Relaxed point defects in MgBi2Te4 (Fd-3m)

Each is one defect in a periodic cell, named by the atoms that it adds and removes. Nearby atoms may have rearranged, and its site needn't be the most stable one. Unless it was free, the lattice is the bulk crystal's, which may come from another functional.

One Mg vacancy (Bi20Mg9Te40), relaxed in r2SCAN+rVV10:
69
Lattice="-12.6429 0 0 18.9644 12.6429 6.3215 -18.9644 6.3215 -12.6429" pbc="T T T"
Bi -25.397 6.328 -12.621
Te -28.47 6.356 -12.618
Te -22.182 6.356 -12.594
Bi -22.017 6.344 -9.481
Te -25.232 6.365 -9.515
Te -18.946 6.352 -9.508
Te -22.182 9.448 -9.531
Te -15.827 9.448 -9.507
Bi -12.754 9.476 -9.504
Bi -15.804 12.508 -9.478
Te -12.677 12.606 -9.447
Mg -14.22 4.745 -7.925
Mg -7.908 11.033 -7.903
Te -19.017 3.191 -6.355
Bi -18.97 6.316 -6.444
Te -9.454 6.279 -6.354
Bi -15.796 9.489 -6.427
Te -12.673 9.524 -6.368
Te -15.749 12.61 -6.355
Te -6.355 15.84 -6.356
Te -12.625 3.146 -6.255
Te -15.848 6.36 -6.305
Te -6.273 9.439 -6.286
Bi -12.61 12.649 -6.315
Te -9.498 12.715 -6.31
Te -12.605 15.789 -6.284
Bi -9.483 15.939 -6.326
Mg -11.062 7.907 -4.736
Mg -4.742 14.214 -4.738
Te -9.527 3.122 -3.178
Te -6.304 6.336 -3.227
Bi -3.189 6.345 -3.164
Te -3.195 9.452 -3.216
Bi -9.504 12.632 -3.201
Te 0.027 12.704 -3.199
Te 3.109 15.773 -3.201
Bi -0.01 15.914 -3.158
Te -15.775 3.203 -3.129
Te -12.696 6.291 -3.127
Bi -6.308 9.448 -3.144
Te -9.446 9.513 -3.106
Te -6.364 12.592 -3.134
Te -3.135 15.848 -3.12
Bi -12.649 3.166 -3.038
Mg -7.899 4.737 -1.557
Mg -1.571 11.063 -1.58
Te 3.197 12.612 -0.054
Te -6.268 3.117 0.032
Bi -3.052 3.138 -0.001
Te 0.018 3.13 0.026
Bi -0.01 6.211 -0.003
Te -3.135 6.277 -0.041
Te 3.109 6.352 0.04
Te 0.027 9.421 0.038
Te -6.364 9.533 -0.027
Bi 3.139 9.493 0.04
Bi 6.335 12.677 -0.017
Bi 9.454 15.78 0.004
Te -3.195 12.673 0.055
Mg -4.742 7.911 1.578
Mg 1.581 14.218 1.575
Te 0.038 6.336 3.124
Te 3.145 9.411 3.15
Te 6.37 12.686 3.125
Bi 0.033 9.476 3.154
Te 9.537 9.515 3.194
Te 12.613 12.601 3.207
Bi 9.49 12.636 3.266
Mg 4.735 11.092 4.742
